Relaxed surfaces of Sc5HfN5 (C2/m)

Miller indices refer to the conventional cell with roughly a = 10.2 Å, b = 4.5 Å, c = 6.4 Å, beta = 108.6°. A slab's termination, or an adsorbate's site, needn't be the most stable one. Unless it was free, the lattice is the bulk crystal's, which may come from another functional.

A (010) slab (4 Hf, 20 N and 20 Sc atoms), relaxed in r2SCAN:
44
Lattice="6.3813 0 0 -3.1572 9.5876 0 0 0 21.7509" pbc="T T F"
Sc 0 0 7.43
N 1.613 1.568 7.491
N 4.779 1.566 7.515
Sc 3.273 3.134 7.534
N -1.579 4.794 7.514
Sc -0.049 6.454 7.534
N -1.555 8.022 7.515
N 1.611 8.02 7.491
Sc -0.051 3.093 7.566
Sc 3.275 6.495 7.566
Hf 3.191 0 7.66
N 3.191 0 9.73
N 0.001 3.19 9.716
N 3.214 3.212 9.716
Hf -1.579 4.794 9.743
Sc 1.612 4.794 9.72
N 0.01 6.375 9.716
N 3.223 6.398 9.716
Sc 4.76 1.637 9.779
Sc 1.642 1.699 9.762
Sc 1.582 7.889 9.762
Sc -1.536 7.95 9.779
Sc 0 0 12.031
Hf 3.191 0 12.008
N 1.611 1.604 12.035
N 4.779 1.581 12.035
Sc -0.03 3.095 11.989
Sc 3.233 3.157 11.972
N -1.579 4.794 12.021
Sc -0.009 6.431 11.972
Sc 3.254 6.493 11.989
N -1.555 8.006 12.035
N 1.613 7.984 12.035
Hf -1.579 4.794 14.091
N 3.191 0 14.237
Sc 1.663 1.701 14.184
Sc 4.72 1.66 14.217
N 3.214 3.228 14.236
N 0.01 6.36 14.236
Sc -1.496 7.927 14.217
Sc 1.561 7.887 14.184
N -0.001 3.226 14.26
Sc 1.612 4.794 14.321
N 3.225 6.361 14.26

A (010) slab with O added as an adsorbate (4 Hf, 20 N, 1 O and 20 Sc atoms), relaxed in r2SCAN with the first 22 atoms held:
45
Lattice="6.3813 0 0 -3.1572 9.5876 0 0 0 21.7509" pbc="T T F"
Sc 0 0 6.18
N 1.613 1.568 6.241
N 1.611 8.02 6.241
N 4.779 1.566 6.265
Sc -0.051 3.093 6.316
Sc 3.273 3.134 6.284
N -1.579 4.794 6.264
Sc -0.049 6.454 6.284
Sc 3.275 6.495 6.316
N -1.555 8.022 6.265
Hf 3.191 0 6.41
N 3.191 0 8.48
Sc 4.76 1.637 8.529
Sc 1.642 1.699 8.512
N 0.001 3.19 8.466
N 3.214 3.212 8.466
Hf -1.579 4.794 8.493
Sc 1.612 4.794 8.47
N 0.01 6.375 8.466
N 3.223 6.398 8.466
Sc 1.582 7.889 8.512
Sc -1.536 7.95 8.529
Hf 3.191 0 10.732
Sc -0.026 3.106 10.732
Sc 3.234 3.149 10.732
Sc -0.01 6.439 10.732
Sc 3.25 6.481 10.732
Sc 0 0 10.811
N 1.608 1.599 10.791
N 4.785 1.58 10.788
N -1.579 4.794 10.778
N -1.561 8.008 10.788
N 1.616 7.988 10.791
Sc 4.756 1.615 12.94
Sc 1.637 1.655 12.915
Hf -1.579 4.794 12.852
Sc 1.587 7.932 12.915
Sc -1.531 7.972 12.94
O 0 0 12.958
N 3.191 0 12.985
N -0.002 3.223 13.008
N 3.214 3.224 12.991
N 0.01 6.364 12.991
N 3.227 6.365 13.008
Sc 1.612 4.794 13.078

A (010) slab with HfN3Sc5 beyond the crystal's formula (5 Hf, 23 N and 25 Sc atoms), relaxed in r2SCAN:
53
Lattice="6.3813 0 0 -3.1572 9.5876 0 0 0 24.0012" pbc="T T F"
Sc 0 0 7.459
N 1.614 1.574 7.507
N 4.777 1.564 7.503
Sc 3.204 3.045 7.518
Sc 0.02 6.543 7.518
N -1.553 8.023 7.503
N 1.611 8.014 7.507
Sc 0.003 3.009 7.561
Sc 3.221 6.579 7.561
Hf 3.191 0 7.678
N 3.191 0 9.733
N -0.003 3.195 9.702
N 3.212 3.219 9.707
Sc 1.612 4.794 9.706
N 0.012 6.369 9.707
N 3.227 6.392 9.702
Sc 1.642 1.693 9.796
Sc 4.755 1.653 9.779
Hf -1.579 4.794 9.83
Sc -1.531 7.934 9.779
Sc 1.582 7.895 9.796
Sc 0 0 12.001
Hf 3.191 0 12.001
N 1.607 1.592 12.001
N 4.784 1.581 12.001
Sc -0.033 3.105 12.001
Sc 3.236 3.159 12.001
N -1.579 4.794 12.001
Sc -0.012 6.429 12.001
Sc 3.257 6.483 12.001
N -1.56 8.006 12.001
N 1.617 7.996 12.001
Sc 1.642 1.693 14.205
Sc 4.755 1.653 14.223
Hf -1.579 4.794 14.171
Sc -1.531 7.934 14.223
Sc 1.582 7.895 14.205
N 3.191 0 14.268
N -0.003 3.195 14.3
N 3.212 3.219 14.294
Sc 1.612 4.794 14.295
N 0.012 6.369 14.294
N 3.227 6.392 14.3
Hf 3.191 0 16.323
Sc 0.003 3.009 16.44
Sc 3.221 6.579 16.44
Sc 0 0 16.543
N 1.614 1.574 16.494
N 4.777 1.564 16.499
Sc 3.204 3.045 16.483
Sc 0.02 6.543 16.483
N -1.553 8.023 16.499
N 1.611 8.014 16.494

A (010) slab with Hf2N4Sc10 beyond the crystal's formula (10 Hf, 44 N and 50 Sc atoms), relaxed in r2SCAN:
104
Lattice="10.0941 0 0 3.9919 12.1223 0 0 0 24.0012" pbc="T T F"
Sc 4.029 12.013 7.42
N 1.963 1.035 7.494
Sc 3.889 2.045 7.53
N 2.96 4.033 7.514
Sc 8.17 4.098 7.499
N 10.098 5.042 7.501
Sc 12.083 6.074 7.469
N 3.985 7.088 7.505
Sc 5.882 8.123 7.515
N 11.103 8.087 7.511
N 4.988 10.086 7.49
Sc 10.205 10.054 7.528
N 12.11 11.08 7.496
Sc 7.159 0.888 7.559
Sc 4.838 5.113 7.563
Sc 9.237 7.026 7.569
Sc 6.877 11.171 7.569
Hf 1.053 3.06 7.661
Hf 2.99 9.074 7.685
N 7.064 1.003 9.697
N 4.044 2.001 9.71
Sc 6.049 3.026 9.685
N 11.086 3.037 9.73
N 8.034 4.071 9.711
N 5.025 5.065 9.699
N 9.054 7.068 9.708
N 6.048 8.059 9.704
N 2.997 9.088 9.739
Sc 8.045 9.093 9.711
N 10.041 10.113 9.716
N 7.031 11.117 9.701
Sc 2.051 1.025 9.764
Sc 8.988 2.104 9.829
Sc 3.085 3.963 9.801
Sc 10.005 5.028 9.77
Hf 7.042 6.062 9.834
Sc 4.078 7.088 9.781
Sc 11 8.157 9.806
Sc 5.092 10.027 9.799
Sc 12.022 11.108 9.771
Hf 9.036 12.121 9.826
Sc 0 0 12.001
N 5.047 0 12.001
Sc 7.128 0.94 12.003
N 1.995 1.021 11.997
Sc 3.976 1.992 11.997
N 9.081 2.027 11.991
Hf 11.089 3.032 11.996
N 3.006 4.035 12.001
Sc 8.101 4.068 11.997
N 10.09 5.042 11.999
Sc 4.955 5.12 12
Sc 1.996 6.061 12.001
N 7.043 6.061 12.001
Sc 9.131 7.002 12.002
N 3.996 7.08 12.002
Sc 5.985 8.055 12.004
N 11.08 8.088 12.001
Hf 2.997 9.09 12.005
N 5.005 10.095 12.011
Sc 10.11 10.131 12.004
N 12.091 11.101 12.004
Sc 6.958 11.183 11.998
Hf 5.05 0.001 14.175
Sc 2.064 1.014 14.23
Sc 8.994 2.095 14.202
Sc 3.086 3.965 14.196
Sc 10.008 5.034 14.22
Hf 7.044 6.06 14.167
Sc 4.081 7.094 14.231
Sc 11.001 8.16 14.2
Sc 5.098 10.018 14.172
Sc 12.035 11.097 14.237
N 7.055 1.006 14.3
N 4.045 2.009 14.285
Sc 6.041 3.029 14.29
N 11.089 3.034 14.262
N 8.038 4.064 14.297
N 5.032 5.054 14.293
N 9.061 7.057 14.302
N 6.052 8.052 14.29
N 3 9.085 14.271
Sc 8.037 9.096 14.316
N 10.042 10.121 14.291
N 7.022 11.12 14.304
Hf 11.096 3.049 16.317
Hf 13.033 9.063 16.34
Sc 7.209 0.951 16.432
Sc 4.849 5.097 16.432
Sc 9.248 7.009 16.438
Sc 6.927 11.234 16.442
N 1.975 1.042 16.505
N 9.098 2.036 16.511
Sc 3.881 2.068 16.473
N 2.983 4.035 16.49
Sc 8.204 4 16.486
N 10.101 5.034 16.496
Sc 2.003 6.048 16.532
N 3.988 7.081 16.5
Sc 5.916 8.025 16.502
N 11.126 8.089 16.487
Sc 10.197 10.077 16.471
N 12.123 11.088 16.507
Sc 10.057 0.109 16.581

A (010) slab with Hf2N2Sc10 beyond the crystal's formula (10 Hf, 42 N and 50 Sc atoms), relaxed in r2SCAN:
102
Lattice="6.3813 0 0 0.0669 19.1752 0 0 0 24.0012" pbc="T T F"
Sc 3.237 9.749 7.381
N 4.775 1.545 7.53
N 1.611 1.554 7.536
Sc 3.201 3.018 7.538
Sc 6.397 6.396 7.539
N 1.628 11.17 7.468
N 4.841 11.177 7.479
Sc 0.053 12.693 7.521
Sc 3.242 16.135 7.533
N 1.668 17.609 7.522
N 4.833 17.599 7.528
Sc 6.446 19.162 7.474
Sc 6.382 2.977 7.583
Sc 3.222 6.436 7.596
Hf 0.041 9.702 7.65
Sc 3.23 12.683 7.571
Sc 0.063 16.168 7.577
Hf 3.256 19.166 7.699
N 3.212 3.193 9.721
N 6.376 3.16 9.717
Sc 1.612 4.795 9.686
N 6.394 6.342 9.712
N 3.228 6.388 9.693
N 0.035 9.595 9.712
N 0.056 12.832 9.715
N 3.226 12.809 9.709
Sc 4.837 14.382 9.708
N 0.069 15.992 9.713
N 3.235 15.966 9.722
Sc 4.752 1.64 9.809
Sc 1.642 1.682 9.827
Hf 4.805 4.79 9.823
Sc 1.574 7.888 9.773
Sc 4.856 7.935 9.754
Sc 1.6 11.244 9.752
Sc 4.872 11.286 9.77
Hf 1.646 14.38 9.831
Sc 1.692 17.525 9.801
Sc 4.805 17.485 9.819
N 3.256 19.167 9.753
N 1.605 1.588 12.035
N 4.784 1.577 12.033
Sc 6.347 3.11 12.017
Sc 3.235 3.161 12.021
N 4.803 4.794 12.001
Sc 6.37 6.427 11.98
Sc 3.259 6.478 11.984
N 1.619 8 11.966
N 4.821 8.011 11.968
Hf 0.035 9.593 11.962
Sc 3.227 9.595 11.978
N 1.63 11.171 11.983
N 4.832 11.182 11.984
Sc 0.08 12.744 11.987
Sc 3.193 12.693 11.984
N 1.646 14.381 12.001
Sc 3.211 16.019 12.014
Sc 0.098 16.069 12.017
N 1.661 17.592 12.018
N 4.841 17.581 12.017
Hf 3.256 19.17 12.039
Sc 6.445 19.168 12.023
Sc 1.65 1.699 14.228
Sc 4.75 1.653 14.247
Hf 4.8 4.797 14.178
Sc 1.582 7.906 14.174
Sc 4.854 7.947 14.192
N 0.035 9.596 14.248
Sc 1.599 11.238 14.2
Sc 4.867 11.278 14.182
Hf 1.645 14.382 14.17
Sc 1.691 17.519 14.249
Sc 4.8 17.476 14.231
N 3.212 3.246 14.289
N 6.377 3.2 14.308
Sc 1.612 4.793 14.315
N 3.23 6.427 14.284
N 6.394 6.394 14.28
N 0.056 12.796 14.28
N 3.222 12.771 14.288
Sc 4.836 14.381 14.293
N 3.235 15.93 14.287
N 0.065 15.954 14.292
N 3.256 19.168 14.29
Hf 0.035 9.597 16.302
Sc 6.383 3.152 16.406
Sc 3.224 6.611 16.418
Sc 3.228 12.595 16.424
Sc 0.061 16.08 16.43
Hf 3.25 19.061 16.351
Sc 3.208 3.192 16.462
Sc 0.023 6.569 16.463
N 1.613 8.034 16.465
N 4.83 8.043 16.471
Sc 3.226 9.601 16.527
N 1.623 11.154 16.479
N 4.839 11.164 16.474
Sc 0.049 12.628 16.468
Sc 3.238 16.07 16.481
N 1.663 17.593 16.533
N 4.832 17.585 16.522
Sc 6.436 19.014 16.62

A (010) slab with HfN3Sc5 beyond the crystal's formula (10 Hf, 48 N and 50 Sc atoms), relaxed in r2SCAN:
108
Lattice="10.0941 0 0 3.9919 12.1223 0 0 0 24.0012" pbc="T T F"
Sc 0 0 7.45
N 1.982 1.038 7.5
N 9.1 2.02 7.509
Sc 3.875 2.087 7.508
N 2.979 4.031 7.5
Sc 8.134 4.103 7.544
N 10.095 5.032 7.52
Sc 1.996 6.061 7.452
N 7.043 6.061 7.529
N 3.991 7.09 7.52
Sc 5.952 8.019 7.544
N 11.107 8.091 7.5
Sc 10.211 10.035 7.508
N 4.986 10.103 7.509
N 12.104 11.084 7.5
Sc 7.245 0.958 7.552
Sc 4.956 5.156 7.576
Sc 9.129 6.966 7.576
Sc 6.841 11.164 7.552
Hf 11.064 3.038 7.67
Hf 3.022 9.084 7.67
N 7.058 0.998 9.697
N 4.044 2.005 9.703
Sc 6.037 3.017 9.72
N 11.086 3.03 9.729
N 8.041 4.061 9.721
N 5.031 5.062 9.713
N 9.055 7.061 9.713
N 6.045 8.061 9.721
N 3 9.092 9.729
Sc 8.049 9.105 9.72
N 10.042 10.117 9.703
N 7.028 11.124 9.697
Hf 5.047 0 9.828
Sc 2.077 1.028 9.774
Sc 8.994 2.096 9.789
Sc 3.094 3.976 9.786
Sc 10.025 5.033 9.789
Hf 7.043 6.061 9.773
Sc 4.06 7.089 9.789
Sc 10.992 8.146 9.786
Sc 5.092 10.027 9.789
Sc 12.009 11.094 9.774
Sc 0 0 12.001
N 5.047 0 12.001
Sc 7.137 0.937 12.001
N 1.999 1.022 12.001
Sc 3.978 1.999 12.001
N 9.081 2.03 12.001
Hf 0.999 3.03 12.001
N 3.008 4.037 12.001
Sc 8.106 4.071 12.001
N 10.087 5.039 12.001
Sc 4.959 5.122 12.001
Sc 1.996 6.061 12.001
N 7.043 6.061 12.001
Sc 9.127 7 12.001
N 3.999 7.084 12.001
Sc 5.98 8.051 12.001
N 11.078 8.085 12.001
Hf 13.087 9.092 12.001
N 5.005 10.092 12.001
Sc 10.108 10.123 12.001
N 12.087 11.1 12.001
Sc 6.949 11.186 12.001
Hf 5.047 0 14.173
Sc 2.077 1.028 14.227
Sc 8.994 2.096 14.212
Sc 3.094 3.976 14.215
Sc 10.025 5.033 14.212
Hf 7.043 6.061 14.228
Sc 4.06 7.089 14.212
Sc 10.992 8.146 14.215
Sc 5.092 10.027 14.212
Sc 12.009 11.094 14.227
N 7.058 0.998 14.304
N 4.044 2.005 14.298
Sc 6.037 3.017 14.281
N 11.086 3.03 14.273
N 8.041 4.061 14.28
N 5.031 5.062 14.288
N 9.055 7.061 14.288
N 6.045 8.061 14.28
N 3 9.092 14.273
Sc 8.049 9.105 14.281
N 10.042 10.117 14.298
N 7.028 11.124 14.304
Hf 11.064 3.038 16.331
Hf 3.022 9.084 16.331
Sc 7.245 0.958 16.449
Sc 4.956 5.156 16.425
Sc 9.129 6.966 16.425
Sc 6.841 11.164 16.449
N 1.982 1.038 16.502
N 9.1 2.02 16.492
Sc 3.875 2.087 16.494
N 2.979 4.031 16.501
Sc 8.134 4.103 16.457
N 10.095 5.032 16.481
Sc 1.996 6.061 16.55
N 7.043 6.061 16.472
N 3.991 7.09 16.481
Sc 5.952 8.019 16.457
N 11.107 8.091 16.501
Sc 10.211 10.035 16.494
N 4.986 10.103 16.492
N 12.104 11.084 16.502
Sc 0 0 16.552

A (010) slab with Hf2N4Sc10 beyond the crystal's formula (10 Hf, 44 N and 50 Sc atoms), relaxed in r2SCAN:
104
Lattice="10.0941 0 0 3.9919 12.1223 0 0 0 24.0012" pbc="T T F"
N 1.99 1.035 7.492
Sc 7.237 0.953 7.54
N 9.103 2.024 7.502
Sc 3.881 2.069 7.518
N 2.987 4.037 7.502
Sc 8.209 3.992 7.518
N 10.1 5.027 7.492
Sc 4.853 5.109 7.54
Sc 12.093 6.074 7.501
Sc 9.229 6.999 7.535
N 3.983 7.1 7.501
Sc 5.87 8.131 7.527
N 11.105 8.089 7.506
N 4.977 10.095 7.506
Sc 10.212 10.053 7.527
N 12.099 11.084 7.501
Sc 6.853 11.184 7.535
Sc 3.989 12.109 7.501
Hf 0.998 3.031 7.677
Hf 2.994 9.092 7.652
N 7.054 0.997 9.706
N 4.05 2.004 9.709
Sc 6.045 3.031 9.699
N 8.04 4.057 9.709
N 5.036 5.064 9.706
N 9.05 7.064 9.703
N 6.052 8.061 9.711
Sc 8.041 9.092 9.687
N 10.03 10.122 9.711
N 7.032 11.119 9.703
Hf 5.04 0.001 9.823
Sc 2.083 1.03 9.77
Sc 8.996 2.096 9.788
N 0.998 3.031 9.752
Sc 3.094 3.965 9.788
Sc 10.007 5.031 9.77
Hf 7.05 6.06 9.823
Sc 4.106 7.034 9.767
Sc 10.933 8.123 9.788
Sc 5.149 10.06 9.788
Sc 11.976 11.15 9.767
Hf 0.998 3.031 11.914
Sc 0 0 12.001
N 5.047 0 12.001
Sc 7.125 0.943 11.998
N 2.001 1.027 12.013
Sc 3.977 1.999 12.006
N 9.093 2.025 12.02
N 2.997 4.036 12.02
Sc 8.113 4.062 12.006
N 10.089 5.035 12.013
Sc 4.965 5.118 11.998
Sc 1.996 6.061 12.001
N 7.043 6.061 12.001
Sc 9.121 7.004 12.003
N 3.997 7.088 11.989
Sc 5.973 8.06 11.995
N 11.089 8.087 11.981
N 4.993 10.097 11.981
Sc 10.109 10.123 11.995
N 12.085 11.096 11.989
Sc 6.961 11.179 12.003
Hf 2.994 9.092 12.087
Hf 5.054 -0.001 14.178
Sc 2.11 0.973 14.234
Sc 8.937 2.062 14.213
Sc 3.153 3.999 14.213
Sc 9.98 5.089 14.234
Hf 7.036 6.062 14.178
Sc 4.079 7.092 14.231
Sc 10.992 8.157 14.213
N 2.994 9.092 14.249
Sc 5.09 10.027 14.213
Sc 12.003 11.092 14.231
N 7.054 1.003 14.299
N 4.056 2 14.29
Sc 6.045 3.031 14.314
N 8.034 4.061 14.29
N 5.036 5.058 14.299
N 9.05 7.058 14.296
N 6.046 8.065 14.292
Sc 8.041 9.092 14.302
N 10.036 10.118 14.292
N 7.032 11.125 14.296
Hf 0.998 3.031 16.349
Hf 2.994 9.092 16.325
Sc 10.097 0.013 16.501
Sc 7.233 0.938 16.466
N 1.987 1.039 16.5
N 9.109 2.027 16.495
Sc 3.874 2.07 16.474
N 2.981 4.034 16.495
Sc 8.216 3.991 16.474
N 10.103 5.023 16.5
Sc 4.857 5.123 16.466
Sc 1.993 6.048 16.501
Sc 9.233 7.014 16.461
N 3.986 7.096 16.509
Sc 5.877 8.13 16.483
N 11.099 8.085 16.499
N 4.983 10.098 16.499
Sc 10.205 10.053 16.483
N 12.096 11.088 16.509
Sc 6.849 11.17 16.461

A (010) slab with Hf2N2Sc10 beyond the crystal's formula (10 Hf, 42 N and 50 Sc atoms), relaxed in r2SCAN:
102
Lattice="6.3813 0 0 0.0669 19.1752 0 0 0 24.0012" pbc="T T F"
Sc 3.235 12.572 7.408
Sc 0.008 -0.002 7.463
N 1.62 1.574 7.51
N 4.783 1.568 7.505
Sc 3.205 3.028 7.519
Sc 6.315 6.476 7.505
N 4.822 8.022 7.487
Sc 3.301 9.644 7.499
N 1.642 11.129 7.465
N 4.861 11.144 7.473
Sc 0.074 12.663 7.541
Sc 3.256 16.099 7.529
Sc 0.077 16.189 7.535
N 1.682 17.619 7.495
N 4.846 17.612 7.504
Sc 6.39 2.995 7.565
Sc 3.278 6.524 7.563
Hf 6.392 9.636 7.644
Hf 3.266 19.157 7.675
N 3.2 0.003 9.735
N 3.214 3.206 9.704
N 6.381 3.181 9.699
Sc 1.609 4.802 9.69
N 3.205 6.379 9.711
N 6.389 6.356 9.723
N 6.413 9.588 9.732
Sc 1.583 11.191 9.743
N 0.073 12.828 9.694
Sc 4.888 14.434 9.65
N 3.25 15.95 9.707
N 0.088 15.982 9.716
Sc 4.759 1.647 9.786
Sc 1.648 1.685 9.805
Hf 4.8 4.799 9.827
Sc 1.556 7.876 9.829
Sc 4.842 7.932 9.753
Sc 4.919 11.262 9.776
Hf 1.634 14.421 9.804
Sc 1.714 17.529 9.773
Sc 4.807 17.494 9.787
Sc 0.102 16.075 11.924
N 1.612 1.596 12.008
N 4.794 1.579 12.007
Sc 6.348 3.11 12.006
Sc 3.25 3.163 12.005
N 4.803 4.794 12.001
Sc 6.355 6.425 11.996
Sc 3.258 6.478 11.996
N 1.612 7.991 11.993
N 4.811 8.009 11.994
Sc 3.223 9.605 11.984
Hf 6.405 9.604 11.992
N 1.624 11.165 11.99
N 4.816 11.183 11.986
Sc 0.078 12.769 11.988
N 1.646 14.381 12.001
Sc 3.213 15.994 12.013
N 1.667 17.598 12.011
N 4.856 17.58 12.015
Sc 0.068 19.158 12.018
Hf 3.267 19.159 12.009
Sc 3.189 12.688 12.078
Sc 1.668 1.712 14.172
Sc 4.764 1.655 14.248
Hf 4.806 4.789 14.174
Sc 1.576 7.903 14.196
Sc 4.847 7.941 14.215
Sc 1.577 11.233 14.228
Sc 4.866 11.269 14.215
Hf 1.657 14.342 14.197
Sc 4.753 17.501 14.225
N 3.192 0 14.269
N 0.019 3.208 14.29
N 3.216 3.232 14.278
Sc 1.615 4.785 14.311
N 3.225 6.406 14.303
N 6.392 6.381 14.297
N 6.406 9.585 14.266
N 3.203 12.78 14.285
N 6.422 12.813 14.294
N 3.218 15.935 14.307
Sc 1.708 17.572 14.258
Sc 4.784 14.329 14.351
Hf 6.406 9.606 16.326
Sc 6.328 3.064 16.438
Sc 3.215 6.593 16.436
Hf 3.28 19.126 16.357
N 4.784 1.566 16.514
Sc 3.29 3.111 16.496
Sc 6.4 6.56 16.482
N 1.604 8.013 16.491
N 4.822 8.02 16.496
Sc 3.216 9.589 16.538
N 1.609 11.144 16.506
N 4.827 11.151 16.497
Sc 3.214 12.574 16.466
Sc 6.417 12.664 16.472
Sc 3.217 16.1 16.46
N 1.649 17.634 16.536
N 4.811 17.618 16.528
Sc 6.371 19.119 16.502
Sc 0.056 16.191 16.594

A (010) slab with Hf2Sc10 beyond the crystal's formula (10 Hf, 40 N and 50 Sc atoms), relaxed in r2SCAN:
100
Lattice="10.0941 0 0 3.9919 12.1223 0 0 0 24.0012" pbc="T T F"
Sc 12.059 6.191 7.428
Sc 3.948 11.946 7.374
Sc 3.975 2.026 7.535
Sc 8.187 4.071 7.522
N 10.155 5.076 7.5
N 3.975 7.089 7.506
Sc 5.883 8.121 7.529
N 11.089 8.09 7.507
Sc 10.198 10.047 7.528
N 4.969 10.08 7.495
N 12.1 11.071 7.491
Sc 7.137 0.882 7.573
Sc 4.956 5.185 7.573
Sc 9.21 7.021 7.579
Sc 6.907 11.054 7.577
Hf 11.024 3.088 7.669
Hf 2.989 9.076 7.704
N 7.081 0.989 9.694
N 4.067 1.992 9.705
Sc 6.053 3.029 9.666
N 11.092 3.04 9.725
N 8.03 4.073 9.724
N 5.023 5.071 9.698
N 9.052 7.072 9.713
N 6.042 8.061 9.722
Sc 8.037 9.087 9.728
N 10.037 10.111 9.722
N 7.024 11.116 9.697
Sc 2.062 1.042 9.765
Sc 9.009 2.102 9.809
Sc 3.098 3.947 9.8
Sc 10.029 5.029 9.768
Hf 7.051 6.065 9.837
Sc 4.066 7.082 9.781
Sc 10.99 8.16 9.818
N 13.084 9.086 9.751
Sc 5.082 10.033 9.803
Sc 12.009 11.097 9.786
Hf 9.031 12.114 9.822
Sc 0 0 12.001
N 5.047 0 12.001
Sc 7.13 0.938 11.999
N 1.997 1.022 11.983
Sc 3.99 1.991 11.988
N 9.088 2.023 11.987
Hf 1.002 3.034 11.987
N 3.008 4.036 11.976
Sc 8.11 4.064 11.993
N 10.093 5.042 11.998
Sc 4.958 5.12 11.994
Sc 1.996 6.061 12.001
N 7.043 6.061 12.001
Sc 9.128 7.002 12.007
N 3.993 7.08 12.003
Sc 5.976 8.058 12.008
N 11.078 8.087 12.026
Hf 13.084 9.088 12.014
N 4.998 10.1 12.014
Sc 10.096 10.132 12.013
N 12.089 11.1 12.018
Sc 6.956 11.185 12.002
Hf 5.055 0.008 14.179
Sc 2.077 1.025 14.215
Sc 9.004 2.089 14.198
N 1.002 3.037 14.25
Sc 3.096 3.963 14.183
Sc 10.02 5.041 14.22
Hf 7.035 6.057 14.164
Sc 4.057 7.093 14.234
Sc 10.987 8.176 14.201
Sc 5.077 10.02 14.192
Sc 12.024 11.081 14.236
N 7.062 1.007 14.305
N 4.049 2.011 14.279
Sc 6.049 3.035 14.274
N 8.044 4.061 14.28
N 5.034 5.05 14.288
N 9.063 7.051 14.303
N 6.055 8.05 14.277
N 2.994 9.082 14.276
Sc 8.033 9.093 14.335
N 10.019 10.13 14.297
N 7.005 11.133 14.307
Hf 1.003 3.047 16.298
Hf 3.062 9.035 16.332
Sc 7.179 1.068 16.424
Sc 4.876 5.101 16.422
Sc 9.13 6.938 16.428
Sc 6.949 11.241 16.428
N 1.986 1.051 16.51
N 9.117 2.042 16.507
Sc 3.888 2.075 16.473
N 2.997 4.032 16.494
Sc 8.203 4.002 16.472
N 10.111 5.033 16.495
N 3.931 7.046 16.501
Sc 5.899 8.051 16.479
Sc 10.111 10.096 16.466
Sc 10.138 0.177 16.627
Sc 2.027 5.931 16.573

A (001) slab (2 Hf, 10 N and 10 Sc atoms), relaxed in r2SCAN with the first 7 atoms held:
22
Lattice="4.5006 0 0 -2.2503 5.0576 0 0 0 26.0798" pbc="T T F"
Sc 0 1.997 11.474
N 2.25 2.04 11.534
Sc 2.25 0.102 12.523
N 2.25 5.034 12.531
Sc 2.25 3.024 13.548
Sc 0 0.887 14.574
N 2.25 1.013 14.566
Sc 2.25 4.867 7.614
N 2.25 3.098 8.545
Sc 0 3.012 8.633
N 0 0.981 9.425
Sc 2.25 1.06 9.515
N 0 4.03 10.531
Hf 2.25 4.043 10.581
Sc 0 4.048 15.561
N 2.25 4.002 15.559
N 0 2.009 16.673
Hf 2.25 1.979 16.652
N 0 4.997 17.5
Sc 2.25 4.969 17.485
N 2.25 3.132 18.477
Sc 0 3.193 18.467

A (110) slab (6 Hf, 30 N and 30 Sc atoms), relaxed in r2SCAN:
66
Lattice="5.5356 0 0 1.8189 12.2095 0 0 0 27.2221" pbc="T T F"
N 3.923 9.515 7.742
Sc 5.541 8.441 8.182
Sc 1.96 2.264 8.258
Sc 1.06 5.316 8.333
Sc 4.671 11.311 8.261
N 3.683 1.173 8.91
N 2.774 4.14 8.926
N 1.858 7.165 8.93
N 6.453 10.281 8.936
Sc 5.518 0.023 9.395
Sc 3.718 6.097 9.415
Hf 2.776 9.161 9.386
Hf 4.553 3.032 9.604
N 0.915 1.951 10.174
N 5.549 4.993 10.18
N 4.597 8.049 10.186
N 3.671 11.094 10.195
Sc 2.654 0.83 10.862
Sc 1.815 3.832 10.898
Sc 6.362 6.978 10.864
Sc 5.523 9.933 10.891
N 3.722 2.781 11.569
N 1.829 8.88 11.585
Sc 5.572 1.715 12.262
Sc 4.719 4.704 12.3
Sc 3.693 7.828 12.252
Sc 2.845 10.786 12.279
N 1.871 0.557 12.941
N 5.546 6.673 12.936
N 4.62 9.708 12.931
N 0.949 3.601 12.952
Hf 2.781 2.496 13.605
Sc 1.848 5.548 13.611
Hf 6.45 8.6 13.617
Sc 5.525 11.653 13.611
N 4.611 1.387 14.291
N 3.685 4.423 14.286
N 2.746 7.495 14.27
N 1.825 10.538 14.281
Sc 0.85 0.31 14.943
Sc 4.512 6.391 14.923
Sc 5.538 3.268 14.97
Sc 3.659 9.38 14.96
N 1.867 2.216 15.637
N 5.509 8.315 15.653
Sc 3.708 1.162 16.331
Sc 1.88 7.263 16.324
Sc 2.869 4.118 16.358
Sc 6.577 10.265 16.361
N 0.025 0.001 17.027
N 4.634 3.047 17.036
N 3.682 6.103 17.042
N 2.781 9.145 17.048
Hf 4.678 8.064 17.618
Hf 0.919 1.935 17.836
Sc 5.513 4.999 17.807
Sc 3.713 11.072 17.827
N 2.778 0.815 18.287
N 1.837 3.93 18.292
N 6.457 6.955 18.296
N 5.548 9.923 18.312
Sc 2.635 5.779 18.889
Sc 3.691 2.655 19.04
Sc 1.735 8.831 18.965
Sc 6.379 11.994 18.961
N 5.308 1.58 19.48

A (201) slab (4 Hf, 20 N and 20 Sc atoms), relaxed in r2SCAN with the first 17 atoms held:
44
Lattice="4.5006 0 0 -2.2503 9.3207 0 0 0 27.5975" pbc="T T F"
Sc 0 6.139 11.389
Sc 2.25 8.261 11.819
N 0 8.255 11.893
N 0 1.112 12.423
Hf 2.25 1.112 12.423
Sc 0 3.283 13.027
N 2.25 3.289 12.954
Sc 2.25 5.405 13.458
N 0 5.506 13.533
Sc 0 7.696 14.064
N 2.25 0.565 14.595
Sc 0 0.666 14.671
Sc 2.25 2.788 15.101
N 0 2.783 15.175
Hf 0 4.96 15.705
N 2.25 4.96 15.705
N 0 7.137 16.236
Sc 0 0.236 7.547
N 0 2.206 8.053
Sc 2.25 2.324 8.202
Sc 0 4.43 8.519
N 2.25 4.412 8.63
N 0 6.485 9.176
Hf 2.25 6.477 9.239
N 2.25 8.748 9.553
Sc 0 8.688 9.659
Sc 0 1.55 10.223
N 2.25 1.685 10.241
Sc 2.25 3.817 10.816
N 2.25 6.037 11.269
Sc 2.25 7.097 16.267
Sc 0 9.265 16.686
N 0 0.046 16.834
Sc 0 2.256 17.314
N 0 4.42 17.992
Sc 2.25 4.574 18.088
Sc 0 6.705 18.363
N 2.25 6.715 18.404
Hf 2.25 8.836 18.818
N 0 8.801 18.95
N 0 1.602 19.479
Sc 2.25 1.576 19.587
Sc 0 3.609 19.978
N 2.25 3.613 19.997
